Relaxed point defects in Cu5Si (P-62m)

Each is one defect in a periodic cell, named by the atoms that it adds and removes. Nearby atoms may have rearranged, and its site needn't be the most stable one. Unless it was free, the lattice is the bulk crystal's, which may come from another functional.

One Cu vacancy (Cu59Si12), relaxed in r2SCAN:
71
Lattice="8.8024 0 -4.119 -4.4012 7.6231 -4.119 4.4012 7.6231 4.119" pbc="T T T"
Cu 5.888 5.066 -6.186
Cu 3.674 6.379 -6.175
Cu 1.437 7.637 -6.192
Cu 5.831 7.633 -6.184
Cu 3.692 8.877 -6.207
Cu 5.871 10.193 -6.207
Cu 6.662 1.308 -4.119
Si 6.612 3.806 -4.118
Cu 4.418 5.074 -4.118
Cu 2.205 6.348 -4.118
Cu -2.19 6.363 -4.117
Cu 6.614 6.358 -4.12
Si 0.006 7.615 -4.12
Si 4.403 7.621 -4.116
Cu 2.206 8.893 -4.123
Cu 6.6 8.898 -4.123
Cu -0.001 10.151 -4.12
Cu 4.401 10.164 -4.137
Si 2.198 11.434 -4.116
Si 6.602 11.437 -4.116
Cu 8.801 12.724 -4.118
Cu 5.895 2.569 -2.065
Cu 3.644 3.803 -2.067
Cu 8.042 3.799 -2.088
Cu 1.481 5.046 -2.054
Cu 10.28 5.045 -2.065
Cu 5.888 5.063 -2.056
Cu 3.677 6.376 -2.056
Cu 8.096 6.372 -2.073
Cu 1.437 7.626 -2.061
Cu 5.839 7.62 -2.06
Cu -0.73 8.861 -2.073
Cu 3.686 8.872 -2.061
Cu 8.082 8.866 -2.061
Cu 1.479 10.191 -2.06
Cu 5.878 10.191 -2.061
Cu 10.294 10.195 -2.054
Cu -0.76 11.427 -2.056
Cu 3.639 11.43 -2.061
Cu 8.044 11.431 -2.056
Cu 1.483 12.685 -2.056
Cu 5.885 12.681 -2.06
Cu 3.685 14.001 -2.061
Cu 3.669 1.243 -2.046
Cu 1.47 2.571 -2.029
Cu -0.761 3.799 -2.029
Cu -0.711 6.367 -2.046
Cu 10.245 7.636 -2.046
Si 0 0.012 0.001
Cu 2.138 1.304 0
Si 2.191 3.806 0.001
Cu 0.002 5.011 0
Cu 4.385 5.071 0.001
Cu 8.8 5.078 -0.004
Cu 2.186 6.357 0.002
Cu 6.595 6.351 0.001
Cu 10.993 6.36 -0.001
Si 0.004 7.633 -0.001
Si 4.401 7.627 -0.006
Si 8.792 7.622 -0.001
Cu 2.208 8.894 0.005
Cu 6.598 8.9 0.005
Cu 8.806 10.15 0.002
Cu 0.002 10.171 0.001
Cu 4.401 10.164 0.019
Si 2.204 11.433 -0.006
Si 6.599 11.433 -0.006
Cu 4.398 12.699 0.005
Cu 3.672 6.378 2.052
Cu 5.83 7.629 2.065
Cu 3.692 8.876 2.09

One Si vacancy (Cu60Si11), relaxed in r2SCAN:
71
Lattice="8.8024 0 -4.119 -4.4012 7.6231 -4.119 4.4012 7.6231 4.119" pbc="T T T"
Cu 5.87 5.079 -6.198
Cu 3.685 6.382 -6.185
Cu 1.464 7.623 -6.198
Cu 5.834 7.623 -6.185
Cu 3.685 8.864 -6.185
Cu 5.87 10.167 -6.198
Cu 6.618 1.266 -4.12
Cu 8.799 2.525 -4.12
Si 2.199 3.809 -4.117
Si 6.604 3.809 -4.125
Cu 4.403 5.08 -4.113
Cu -2.213 6.364 -4.12
Cu 2.198 6.353 -4.113
Cu 6.602 6.35 -4.113
Si -0.003 7.623 -4.125
Si 4.401 7.623 -4.109
Cu -2.213 8.882 -4.12
Cu 2.198 8.893 -4.113
Cu 6.602 8.896 -4.113
Cu 4.403 10.166 -4.113
Si 6.604 11.438 -4.125
Cu 8.799 12.722 -4.12
Cu 6.618 13.981 -4.12
Cu 3.684 1.24 -2.055
Cu 5.886 2.564 -2.067
Cu -0.768 3.81 -2.055
Cu 3.629 3.802 -2.056
Cu 8.04 3.808 -2.067
Cu 1.478 5.043 -2.056
Cu 5.885 5.054 -2.058
Cu 10.288 5.053 -2.055
Cu -0.722 6.38 -2.067
Cu 3.681 6.375 -2.058
Cu 8.097 6.381 -2.056
Cu 1.435 7.623 -2.058
Cu 5.842 7.623 -2.058
Cu -0.722 8.867 -2.067
Cu 3.681 8.871 -2.058
Cu 8.097 8.865 -2.056
Cu 1.478 10.203 -2.056
Cu 5.885 10.192 -2.058
Cu 10.288 10.194 -2.055
Cu -0.768 11.436 -2.055
Cu 3.629 11.444 -2.056
Cu 8.04 11.438 -2.067
Cu 5.886 12.682 -2.067
Cu 3.684 14.006 -2.055
Cu 1.467 2.541 -2.042
Cu 10.269 7.623 -2.042
Cu 1.467 12.705 -2.042
Cu 4.406 2.546 0
Si 2.201 3.811 0.003
Si 6.6 3.814 0.002
Cu 0.002 5.089 0
Cu 4.402 5.082 -0.005
Cu 8.796 5.08 0
Cu 2.2 6.354 -0.005
Cu 6.601 6.352 -0.005
Si 0.003 7.623 0.002
Si 4.401 7.623 -0.007
Si 8.803 7.623 0.003
Cu 2.2 8.893 -0.005
Cu 6.601 8.894 -0.005
Cu 0.002 10.158 0
Cu 4.402 10.164 -0.005
Cu 8.796 10.166 0
Si 2.201 11.435 0.003
Cu 4.406 12.7 0
Cu 3.684 6.382 2.064
Cu 5.835 7.623 2.064
Cu 3.684 8.865 2.064
